Relaxed point defects in OsTeS (P213)

Each is one defect in a periodic cell, named by the atoms that it adds and removes. Nearby atoms may have rearranged, and its site needn't be the most stable one. Unless it was free, the lattice is the bulk crystal's, which may come from another functional.

One Te vacancy (Os24S24Te23), relaxed in r2SCAN+rVV10:
71
Lattice="-6.0382 -6.0382 6.0382 -6.0382 6.0382 6.0382 6.0382 0 -24.1526" pbc="T T T"
Os 2.928 -0.103 -21.033
Te 0.77 -2.257 -18.874
Te 0.755 3.782 -18.864
S 2.304 0.721 -18.828
Os 0.092 0.097 -18.029
S -0.672 -3.723 -17.374
Te 3.773 -0.753 -17.366
Te 2.254 2.261 -15.856
S 0.715 -0.711 -15.822
Os -0.181 -2.875 -15.153
Os -0.106 3.116 -15.166
Os -3.089 -0.102 -15
Os 2.899 -0.094 -15.029
S -2.275 -2.317 -14.363
S -2.322 3.747 -14.353
Te -0.759 -5.264 -14.329
Te -0.748 0.76 -14.332
Te 0.748 -2.26 -12.83
S 2.307 0.712 -12.805
S -3.72 0.739 -12.746
Os -2.879 2.962 -12.255
Os -2.92 -3.103 -12.177
Os -5.931 0.106 -11.966
Os 0.099 0.09 -11.981
S -0.713 -3.727 -11.352
S -0.713 2.297 -11.357
Te -2.253 -0.753 -11.301
S -5.3 -0.668 -9.756
S 0.724 -0.714 -9.767
Os -0.094 3.088 -9.175
Os -0.101 -2.923 -9.143
Os -3.077 -0.175 -8.914
S -2.442 3.597 -8.481
S -2.292 -2.276 -8.361
Te -0.751 0.747 -8.298
Te -5.284 -2.252 -6.786
S -3.744 0.721 -6.75
Os -2.928 -3.092 -6.143
Os -2.953 2.905 -6.136
Os -5.954 0.098 -5.938
Os 0.095 0.09 -5.946
Te -2.261 -0.747 -5.28
S -0.727 2.307 -5.333
Te -3.777 -3.778 -3.78
Te -3.774 2.262 -3.776
S -5.332 -0.724 -3.728
Os -3.108 -0.094 -2.925
S -2.307 -2.309 -2.308
Te -6.813 0.736 -2.271
Te -0.749 0.751 -2.257
S -2.306 3.732 -2.304
Te -5.305 -2.273 -0.772
S -3.732 0.71 -0.713
Te -5.282 3.768 -0.749
Os -2.932 -3.112 -0.092
Os -2.924 2.929 -0.089
Os -5.954 0.084 0.083
Te -8.31 -0.769 0.73
S -6.751 2.305 0.711
Te -2.261 -0.755 0.755
Te -3.783 -3.781 2.261
S -5.33 -0.718 2.3
Te -3.773 2.259 2.262
S -5.319 5.321 2.312
Os -6.134 -2.934 2.928
Os -6.126 3.109 2.931
Os -9.143 -0.094 3.102
Te -6.79 0.751 3.765
S -9.765 0.712 5.322
Te -8.299 -0.754 6.791
S -6.757 2.31 6.753
